Relaxed structures from a DFT study of O3 adsorbed on bare monoclinic HfO2(001)

They can include metastable forms and reference structures, such as a clean host or a free molecule. Learned potentials proposed many of the starting structures, and made any amorphous part.

A slab (Hf32O67), relaxed in r2SCAN+rVV10 with the first 24 atoms held:
99
Lattice="10.179 0 0 0 10.3684 0 0 0 27" pbc="T T F"
O 4.043 3.686 5
O 9.132 3.686 5
O 4.043 8.87 5
O 9.132 8.87 5
O 1.29 1.035 5.263
O 6.38 1.035 5.263
O 1.29 6.219 5.263
O 6.38 6.219 5.263
Hf 2.806 4.949 5.895
Hf 7.896 4.949 5.895
Hf 2.806 10.133 5.895
Hf 7.896 10.133 5.895
Hf 0.106 2.399 6.099
Hf 5.196 2.399 6.099
Hf 0.106 7.583 6.099
Hf 5.196 7.583 6.099
O 1.55 3.67 6.667
O 6.64 3.67 6.667
O 1.55 8.854 6.667
O 6.64 8.854 6.667
O 3.633 1.3 6.998
O 8.723 1.3 6.998
O 3.633 6.484 6.998
O 8.723 6.484 6.998
O 3.928 3.963 7.6
O 9.018 3.97 7.572
O 9.016 9.144 7.587
O 3.924 9.158 7.597
O 0.877 1.595 7.977
O 5.964 1.592 7.985
O 0.875 6.785 7.983
O 5.965 6.774 7.997
Hf 2.466 2.806 8.473
Hf 7.564 2.803 8.456
Hf 2.467 7.993 8.469
Hf 7.553 8 8.474
Hf 9.852 0.221 8.812
Hf 4.731 0.251 8.824
Hf 4.755 5.406 8.833
Hf 9.827 5.424 8.808
O 6.299 4.127 9.326
O 1.247 4.199 9.272
O 1.232 9.336 9.309
O 6.302 9.361 9.298
O 3.183 1.304 9.714
O 8.297 1.305 9.709
O 3.203 6.496 9.73
O 8.272 6.496 9.73
O 8.693 3.858 10.13
O 3.607 3.86 10.227
O 3.586 9.036 10.211
O 8.657 9.027 10.189
O 0.492 1.008 10.61
O 0.452 6.199 10.65
O 5.557 1.042 10.677
O 5.543 6.169 10.684
Hf 7.15 4.913 11.123
Hf 2.046 4.962 11.093
Hf 7.123 10.118 11.092
Hf 2.06 10.157 11.122
Hf 9.454 2.402 11.404
Hf 4.385 2.441 11.535
Hf 9.374 7.534 11.49
Hf 4.316 7.558 11.467
O 0.893 3.541 11.871
O 5.872 8.787 11.948
O 0.701 8.895 11.983
O 5.944 3.645 12.107
O 2.909 1.268 12.334
O 7.932 1.264 12.301
O 2.752 6.495 12.338
O 7.894 6.365 12.365
O 8.404 3.827 12.751
O 3.144 3.96 12.944
O 3.1 9.125 12.905
O 8.203 9.061 12.861
O 0.155 1.525 13.223
O 0.06 6.753 13.292
O 5.247 1.614 13.401
O 5.147 6.724 13.356
Hf 7.02 2.514 13.749
Hf 1.589 2.812 13.809
Hf 1.514 8.023 13.8
Hf 6.614 8.025 13.862
Hf 9.224 0.082 13.956
Hf 3.944 0.283 14.049
Hf 8.951 5.404 14.086
Hf 3.712 5.603 14.062
O 0.45 4.225 14.582
O 5.411 9.366 14.689
O 0.447 9.338 14.788
O 7.916 1.158 14.908
O 2.668 1.492 14.933
O 7.852 6.883 14.922
O 7.535 4.07 15.046
O 2.584 6.848 15.006
O 4.752 4.216 15.197
O 5.676 4.949 16.074
O 6.701 4.145 16.306

A slab (Hf32O67), relaxed in r2SCAN+rVV10 with the first 24 atoms held:
99
Lattice="10.179 0 0 0 10.3684 0 0 0 27" pbc="T T F"
O 4.043 3.686 5
O 9.132 3.686 5
O 4.043 8.87 5
O 9.132 8.87 5
O 1.29 1.035 5.263
O 6.38 1.035 5.263
O 1.29 6.219 5.263
O 6.38 6.219 5.263
Hf 2.806 4.949 5.895
Hf 7.896 4.949 5.895
Hf 2.806 10.133 5.895
Hf 7.896 10.133 5.895
Hf 0.106 2.399 6.099
Hf 5.196 2.399 6.099
Hf 0.106 7.583 6.099
Hf 5.196 7.583 6.099
O 1.55 3.67 6.667
O 6.64 3.67 6.667
O 1.55 8.854 6.667
O 6.64 8.854 6.667
O 3.633 1.3 6.998
O 8.723 1.3 6.998
O 3.633 6.484 6.998
O 8.723 6.484 6.998
O 3.926 3.969 7.579
O 9.019 3.965 7.593
O 3.925 9.146 7.592
O 9.015 9.154 7.595
O 0.877 1.594 7.98
O 5.963 1.599 7.984
O 0.875 6.778 7.995
O 5.963 6.787 7.985
Hf 2.469 2.809 8.461
Hf 7.558 2.807 8.469
Hf 2.461 8.004 8.478
Hf 7.555 7.996 8.469
Hf 4.756 0.226 8.817
Hf 9.828 0.247 8.818
Hf 4.739 5.424 8.81
Hf 9.837 5.413 8.827
O 1.212 4.144 9.315
O 6.334 4.194 9.269
O 6.325 9.35 9.299
O 1.22 9.365 9.3
O 3.199 1.31 9.722
O 8.277 1.308 9.716
O 3.189 6.499 9.73
O 8.289 6.503 9.733
O 3.594 3.858 10.154
O 8.695 3.859 10.208
O 3.575 9.035 10.202
O 8.678 9.042 10.209
O 0.474 1.042 10.648
O 5.557 0.995 10.633
O 0.46 6.188 10.67
O 5.546 6.19 10.652
Hf 2.055 4.934 11.117
Hf 7.131 4.94 11.091
Hf 2.044 10.141 11.109
Hf 7.143 10.153 11.118
Hf 4.328 2.388 11.431
Hf 9.467 2.416 11.508
Hf 4.3 7.536 11.488
Hf 9.414 7.57 11.463
O 5.957 3.534 11.871
O 0.794 8.791 11.944
O 5.85 8.835 11.962
O 0.835 3.655 12.069
O 2.808 1.288 12.339
O 7.982 1.26 12.33
O 7.896 6.448 12.349
O 2.819 6.377 12.362
O 3.274 3.841 12.807
O 8.228 3.938 12.902
O 3.129 9.089 12.871
O 8.21 9.107 12.918
O 5.228 1.519 13.243
O 0.182 1.557 13.319
O 0.087 6.716 13.345
O 5.18 6.746 13.293
Hf 1.816 2.674 13.827
Hf 6.692 2.784 13.79
Hf 1.557 8.018 13.845
Hf 6.605 8.03 13.816
Hf 4.046 0.157 14
Hf 9.071 0.269 14.035
Hf 8.852 5.56 14.013
Hf 3.901 5.394 14.093
O 5.577 4.209 14.577
O 0.05 3.988 14.715
O 0.36 9.358 14.689
O 5.498 9.356 14.746
O 2.757 1.285 14.929
O 7.816 1.508 14.926
O 2.802 6.892 14.904
O 7.717 6.782 14.976
O 2.591 4.121 15.29
O 0.509 3.991 16.112
O 1.604 4.796 16.135

A slab (Hf32O67), relaxed in r2SCAN+rVV10 with the first 24 atoms held:
99
Lattice="10.179 0 0 0 10.3684 0 0 0 27" pbc="T T F"
O 4.043 3.686 5
O 9.132 3.686 5
O 4.043 8.87 5
O 9.132 8.87 5
O 1.29 1.035 5.263
O 6.38 1.035 5.263
O 1.29 6.219 5.263
O 6.38 6.219 5.263
Hf 2.806 4.949 5.895
Hf 7.896 4.949 5.895
Hf 2.806 10.133 5.895
Hf 7.896 10.133 5.895
Hf 0.106 2.399 6.099
Hf 5.196 2.399 6.099
Hf 0.106 7.583 6.099
Hf 5.196 7.583 6.099
O 1.55 3.67 6.667
O 6.64 3.67 6.667
O 1.55 8.854 6.667
O 6.64 8.854 6.667
O 3.633 1.3 6.998
O 8.723 1.3 6.998
O 3.633 6.484 6.998
O 8.723 6.484 6.998
O 3.926 3.969 7.579
O 9.019 3.965 7.593
O 3.925 9.146 7.592
O 9.015 9.154 7.594
O 0.877 1.594 7.98
O 5.963 1.599 7.984
O 0.875 6.778 7.994
O 5.963 6.787 7.985
Hf 2.469 2.809 8.461
Hf 7.559 2.807 8.469
Hf 2.461 8.004 8.478
Hf 7.555 7.996 8.469
Hf 4.756 0.226 8.817
Hf 9.828 0.247 8.818
Hf 4.739 5.424 8.81
Hf 9.838 5.413 8.827
O 1.212 4.144 9.315
O 6.335 4.194 9.269
O 6.325 9.349 9.299
O 1.22 9.365 9.3
O 3.199 1.309 9.722
O 8.277 1.307 9.715
O 3.189 6.499 9.73
O 8.289 6.503 9.732
O 3.594 3.858 10.154
O 8.695 3.859 10.208
O 3.575 9.034 10.202
O 8.678 9.041 10.209
O 0.474 1.042 10.648
O 5.558 0.995 10.633
O 0.46 6.188 10.67
O 5.546 6.19 10.652
Hf 2.055 4.934 11.116
Hf 7.131 4.94 11.09
Hf 2.044 10.141 11.108
Hf 7.144 10.153 11.118
Hf 4.328 2.388 11.431
Hf 9.468 2.417 11.508
Hf 4.3 7.536 11.488
Hf 9.414 7.57 11.463
O 5.957 3.534 11.871
O 0.793 8.791 11.944
O 5.85 8.835 11.962
O 0.835 3.655 12.069
O 2.808 1.288 12.339
O 7.982 1.259 12.33
O 7.897 6.447 12.349
O 2.82 6.377 12.362
O 3.275 3.841 12.807
O 8.229 3.937 12.901
O 3.129 9.089 12.87
O 8.211 9.106 12.918
O 5.228 1.519 13.243
O 0.182 1.556 13.318
O 0.088 6.716 13.344
O 5.18 6.747 13.293
Hf 1.816 2.674 13.827
Hf 6.693 2.783 13.789
Hf 1.558 8.017 13.844
Hf 6.605 8.03 13.816
Hf 4.046 0.157 14
Hf 9.072 0.268 14.035
Hf 8.852 5.56 14.012
Hf 3.902 5.394 14.093
O 5.578 4.209 14.576
O 0.052 3.987 14.714
O 0.36 9.357 14.689
O 5.497 9.356 14.746
O 2.757 1.285 14.929
O 7.816 1.507 14.926
O 2.802 6.892 14.905
O 7.717 6.782 14.975
O 2.595 4.12 15.29
O 0.513 3.988 16.111
O 1.607 4.795 16.135

A slab (Hf32O67), relaxed in r2SCAN+rVV10 with the first 24 atoms held:
99
Lattice="10.179 0 0 0 10.3684 0 0 0 27" pbc="T T F"
O 4.043 3.686 5
O 9.132 3.686 5
O 4.043 8.87 5
O 9.132 8.87 5
O 1.29 1.035 5.263
O 6.38 1.035 5.263
O 1.29 6.219 5.263
O 6.38 6.219 5.263
Hf 2.806 4.949 5.895
Hf 7.896 4.949 5.895
Hf 2.806 10.133 5.895
Hf 7.896 10.133 5.895
Hf 0.106 2.399 6.099
Hf 5.196 2.399 6.099
Hf 0.106 7.583 6.099
Hf 5.196 7.583 6.099
O 1.55 3.67 6.667
O 6.64 3.67 6.667
O 1.55 8.854 6.667
O 6.64 8.854 6.667
O 3.633 1.3 6.998
O 8.723 1.3 6.998
O 3.633 6.484 6.998
O 8.723 6.484 6.998
O 3.934 3.97 7.568
O 9.016 3.965 7.599
O 3.928 9.145 7.584
O 9.011 9.158 7.599
O 0.871 1.596 7.992
O 5.966 1.595 7.977
O 0.871 6.781 7.999
O 5.965 6.786 7.985
Hf 2.478 2.804 8.45
Hf 7.555 2.808 8.475
Hf 2.466 7.998 8.469
Hf 7.555 7.995 8.475
Hf 4.762 0.222 8.811
Hf 9.819 0.248 8.826
Hf 4.743 5.421 8.811
Hf 9.842 5.41 8.831
O 1.223 4.15 9.296
O 6.339 4.198 9.278
O 6.319 9.335 9.313
O 1.216 9.362 9.29
O 3.208 1.304 9.706
O 8.271 1.305 9.718
O 3.184 6.494 9.73
O 8.284 6.494 9.743
O 3.61 3.857 10.123
O 8.698 3.86 10.223
O 3.568 9.023 10.182
O 8.67 9.032 10.216
O 5.585 1.012 10.608
O 0.455 1.018 10.689
O 0.444 6.161 10.687
O 5.542 6.199 10.658
Hf 2.061 4.91 11.106
Hf 7.146 4.97 11.102
Hf 2.032 10.109 11.086
Hf 7.151 10.157 11.125
Hf 4.371 2.405 11.398
Hf 9.471 2.439 11.525
Hf 4.272 7.53 11.487
Hf 9.401 7.548 11.482
O 5.986 3.55 11.875
O 0.777 8.784 11.941
O 0.887 3.584 12.02
O 5.771 8.905 11.988
O 2.854 1.251 12.291
O 8 1.268 12.342
O 2.794 6.363 12.361
O 7.827 6.498 12.373
O 3.309 3.828 12.751
O 8.247 3.978 12.945
O 3.105 9.05 12.852
O 8.176 9.134 12.908
O 5.252 1.535 13.219
O 5.127 6.746 13.303
O 0.153 1.657 13.445
O 0.031 6.745 13.352
Hf 1.968 2.492 13.741
Hf 6.673 2.833 13.812
Hf 6.588 8.026 13.789
Hf 4.154 0.067 13.932
Hf 1.505 8.033 13.86
Hf 9.022 0.302 14.05
Hf 3.825 5.415 14.083
Hf 8.772 5.624 14.123
O 5.495 4.219 14.588
O 1.378 4.473 14.577
O 0.308 9.383 14.683
O 5.545 9.34 14.792
O 2.858 1.132 14.902
O 7.75 1.513 14.938
O 2.744 6.893 14.927
O 7.639 6.869 15.023
O 2.485 3.975 15.272
O 9.162 4.181 15.686
O 0.011 5.005 15.72

A slab (Hf32O67), relaxed in r2SCAN+rVV10 with the first 24 atoms held:
99
Lattice="10.179 0 0 0 10.3684 0 0 0 27" pbc="T T F"
O 4.043 3.686 5
O 9.132 3.686 5
O 4.043 8.87 5
O 9.132 8.87 5
O 1.29 1.035 5.263
O 6.38 1.035 5.263
O 1.29 6.219 5.263
O 6.38 6.219 5.263
Hf 2.806 4.949 5.895
Hf 7.896 4.949 5.895
Hf 2.806 10.133 5.895
Hf 7.896 10.133 5.895
Hf 0.106 2.399 6.099
Hf 5.196 2.399 6.099
Hf 0.106 7.583 6.099
Hf 5.196 7.583 6.099
O 1.55 3.67 6.667
O 6.64 3.67 6.667
O 1.55 8.854 6.667
O 6.64 8.854 6.667
O 3.633 1.3 6.998
O 8.723 1.3 6.998
O 3.633 6.484 6.998
O 8.723 6.484 6.998
O 3.924 3.971 7.595
O 9.014 3.962 7.591
O 3.919 9.148 7.597
O 9.011 9.152 7.589
O 0.881 1.591 7.977
O 5.971 1.579 7.98
O 0.884 6.775 7.972
O 5.976 6.766 7.966
Hf 2.465 2.812 8.473
Hf 7.548 2.813 8.469
Hf 2.452 8.008 8.482
Hf 7.559 7.982 8.465
Hf 4.743 0.231 8.824
Hf 9.832 0.242 8.816
Hf 4.741 5.435 8.812
Hf 9.848 5.417 8.809
O 1.218 4.146 9.314
O 6.301 4.173 9.296
O 6.268 9.284 9.342
O 1.211 9.358 9.315
O 3.189 1.307 9.736
O 8.266 1.308 9.721
O 3.214 6.512 9.715
O 8.317 6.5 9.698
O 3.58 3.844 10.202
O 8.653 3.851 10.197
O 8.67 9.046 10.18
O 3.576 9.06 10.209
O 0.461 1.045 10.632
O 5.545 1.017 10.634
O 0.52 6.225 10.609
O 5.607 6.262 10.638
Hf 2.054 4.942 11.121
Hf 7.112 4.926 11.099
Hf 7.11 10.11 11.107
Hf 2.059 10.196 11.13
Hf 9.49 7.598 11.434
Hf 4.284 2.351 11.501
Hf 9.364 2.353 11.477
Hf 4.334 7.598 11.476
O 5.863 3.601 11.959
O 0.693 3.709 12.018
O 0.857 8.842 11.979
O 5.754 9.018 12.17
O 7.904 1.16 12.322
O 2.94 6.39 12.298
O 8.024 6.384 12.281
O 2.707 1.342 12.372
O 8.303 8.966 12.835
O 8.21 3.825 12.905
O 3.137 3.914 12.871
O 3.234 9.019 12.912
O 0.242 6.74 13.236
O 0.032 1.524 13.267
O 5.207 1.462 13.268
O 5.302 6.712 13.293
Hf 1.614 2.72 13.744
Hf 7.039 7.589 13.815
Hf 6.585 2.824 13.857
Hf 9.337 5.226 13.907
Hf 1.578 8.107 13.886
Hf 8.947 0.229 14.034
Hf 3.939 5.459 14.014
Hf 4.729 10.023 13.96
O 0.56 4.111 14.705
O 5.399 4.177 14.677
O 0.262 9.358 14.689
O 6.217 9.083 14.818
O 7.732 1.538 14.914
O 8.069 6.325 14.931
O 2.748 6.773 14.898
O 1.844 1.455 15.449
O 2.858 2.313 15.497
O 3.263 10.131 15.517
O 4.224 0.655 15.766

A slab (Hf32O67), relaxed in r2SCAN+rVV10 with the first 24 atoms held:
99
Lattice="10.179 0 0 0 10.3684 0 0 0 27" pbc="T T F"
O 4.043 3.686 5
O 9.132 3.686 5
O 4.043 8.87 5
O 9.132 8.87 5
O 1.29 1.035 5.263
O 6.38 1.035 5.263
O 1.29 6.219 5.263
O 6.38 6.219 5.263
Hf 2.806 4.949 5.895
Hf 7.896 4.949 5.895
Hf 2.806 10.133 5.895
Hf 7.896 10.133 5.895
Hf 0.106 2.399 6.099
Hf 5.196 2.399 6.099
Hf 0.106 7.583 6.099
Hf 5.196 7.583 6.099
O 1.55 3.67 6.667
O 6.64 3.67 6.667
O 1.55 8.854 6.667
O 6.64 8.854 6.667
O 3.633 1.3 6.998
O 8.723 1.3 6.998
O 3.633 6.484 6.998
O 8.723 6.484 6.998
O 3.928 3.967 7.582
O 9.022 3.969 7.567
O 3.924 9.153 7.598
O 9.017 9.151 7.592
O 0.872 1.597 7.989
O 5.962 1.594 7.986
O 0.875 6.781 7.987
O 5.96 6.786 7.998
Hf 7.569 2.803 8.45
Hf 2.474 2.804 8.465
Hf 2.466 7.993 8.473
Hf 7.557 7.998 8.474
Hf 4.746 0.238 8.827
Hf 9.846 0.227 8.823
Hf 4.75 5.409 8.819
Hf 9.829 5.417 8.815
O 1.226 4.165 9.287
O 6.319 4.162 9.28
O 1.236 9.355 9.292
O 6.322 9.362 9.294
O 3.187 1.3 9.729
O 8.29 1.304 9.717
O 3.18 6.478 9.735
O 8.269 6.488 9.739
O 8.692 3.846 10.121
O 3.601 3.836 10.166
O 3.582 9.01 10.215
O 8.672 9.026 10.197
O 0.478 1.004 10.664
O 5.556 1.015 10.66
O 0.45 6.196 10.653
O 5.52 6.157 10.683
Hf 7.134 4.908 11.095
Hf 2.082 4.976 11.065
Hf 2.051 10.123 11.121
Hf 7.146 10.141 11.098
Hf 9.441 2.427 11.432
Hf 4.325 2.386 11.491
Hf 4.315 7.542 11.504
Hf 9.37 7.526 11.492
O 0.774 8.787 11.948
O 5.863 8.815 11.941
O 5.927 3.568 11.966
O 0.815 3.673 11.954
O 7.969 1.272 12.32
O 2.904 1.175 12.361
O 2.788 6.434 12.377
O 7.811 6.417 12.37
O 8.331 3.867 12.718
O 3.146 3.942 12.802
O 3.146 9.046 12.928
O 8.22 9.11 12.87
O 0.194 1.616 13.322
O 5.228 1.55 13.339
O 10.16 6.748 13.321
O 5.161 6.73 13.378
Hf 6.921 2.645 13.753
Hf 1.533 7.923 13.795
Hf 6.607 8.06 13.831
Hf 1.435 3.11 13.863
Hf 3.985 0.214 13.997
Hf 9.203 0.175 13.978
Hf 3.836 5.413 14.095
Hf 8.749 5.488 14.093
O 0.127 4.298 14.649
O 5.617 4.129 14.704
O 0.523 9.379 14.688
O 5.412 9.41 14.694
O 7.915 1.308 14.908
O 2.644 6.691 14.945
O 2.704 1.591 15.038
O 7.058 4.33 14.975
O 7.812 7.023 14.977
O 2.857 3.852 15.406
O 3.534 2.618 15.699
